Relaxed point defects in SrNiO3 (P63cm)

Each is one defect in a periodic cell, named by the atoms that it adds and removes. Nearby atoms may have rearranged, and its site needn't be the most stable one. Unless it was free, the lattice is the bulk crystal's, which may come from another functional.

One O vacancy (Ni18O53Sr18), relaxed in r2SCAN+U:
89
Lattice="9.2935 0 -4.827 -4.6467 8.0484 -4.827 4.6467 8.0484 4.827" pbc="T T T"
Ni 4.635 8.029 -9.323
O 3.932 6.798 -8.1
O 6.067 8.021 -8.103
O 3.927 9.256 -8.089
Ni 4.649 8.026 -6.907
Sr 7.775 2.727 -6.182
Sr 3.092 5.353 -6.198
Sr -1.551 8.029 -6.221
Sr 7.787 7.997 -6.186
Sr 3.086 10.755 -6.168
Sr 7.738 13.423 -6.112
O 5.374 6.807 -5.675
O 3.235 8.039 -5.686
O 5.369 9.269 -5.702
Ni 4.658 8.047 -4.5
O 6.085 2.702 -4.215
O 3.944 3.92 -4.207
O 8.774 4.096 -4.203
O 1.444 5.368 -4.215
O -0.7 6.6 -4.221
O 8.76 6.601 -4.205
O -0.749 9.507 -4.224
O 8.584 9.505 -4.218
O 1.365 10.77 -4.226
O 8.579 11.961 -4.213
O 3.941 12.171 -4.175
O 6.073 13.42 -4.181
Sr 6.253 5.362 -3.758
Sr 1.519 8.056 -3.803
Sr 6.198 10.743 -3.796
O 3.945 6.82 -3.297
O 6.073 8.045 -3.265
O 3.935 9.283 -3.288
Ni 4.649 2.677 -3.004
Ni 0.006 5.363 -3.001
Ni 9.291 10.743 -2.996
Ni -0.049 10.753 -3.006
Ni 4.651 13.412 -2.974
Ni 9.297 5.354 -2.95
Ni 4.63 8.048 -2.087
O -1.466 5.372 -1.883
O 5.355 1.463 -1.787
O 3.209 2.654 -1.842
O 5.322 3.921 -1.811
O 0.732 4.12 -1.821
O 10.011 4.122 -1.758
O 0.753 6.587 -1.812
O 10.018 6.597 -1.768
O 0.7 9.529 -1.833
O 10.018 9.524 -1.799
O -1.441 10.719 -1.785
O 7.876 10.726 -1.797
O 0.667 11.983 -1.818
O 9.993 11.976 -1.804
O 5.362 12.174 -1.789
O 3.225 13.416 -1.784
O 5.369 14.647 -1.789
O 7.787 5.364 -1.665
Sr 3.112 5.306 -1.583
Sr 3.086 10.761 -1.404
Sr 7.755 8.023 -1.348
O 0.702 1.208 -0.864
O 5.311 6.811 -0.868
O 3.19 8.043 -0.874
O 12.504 8.047 -0.851
O 5.328 9.266 -0.858
O 0.686 14.852 -0.869
Ni 4.595 2.692 -0.593
Ni 0.029 5.351 -0.6
Ni 9.284 5.364 -0.551
Ni -0.01 10.737 -0.589
Ni 9.303 10.743 -0.584
Ni 4.659 13.413 -0.576
Ni 4.603 8.036 0.326
O 3.825 3.93 0.586
O 8.597 9.498 0.6
O 1.418 10.74 0.599
O 3.952 12.175 0.603
O 8.578 6.598 0.651
Sr 6.196 5.355 0.993
Sr 10.825 8.044 1.05
Sr 6.178 10.726 1.017
Sr 1.575 13.398 1.028
Sr 1.544 8.16 1.102
Sr 1.519 2.539 1.166
O 3.865 6.81 1.547
O 6.03 8.02 1.542
O 3.915 9.279 1.558
Ni 4.616 8.036 2.742
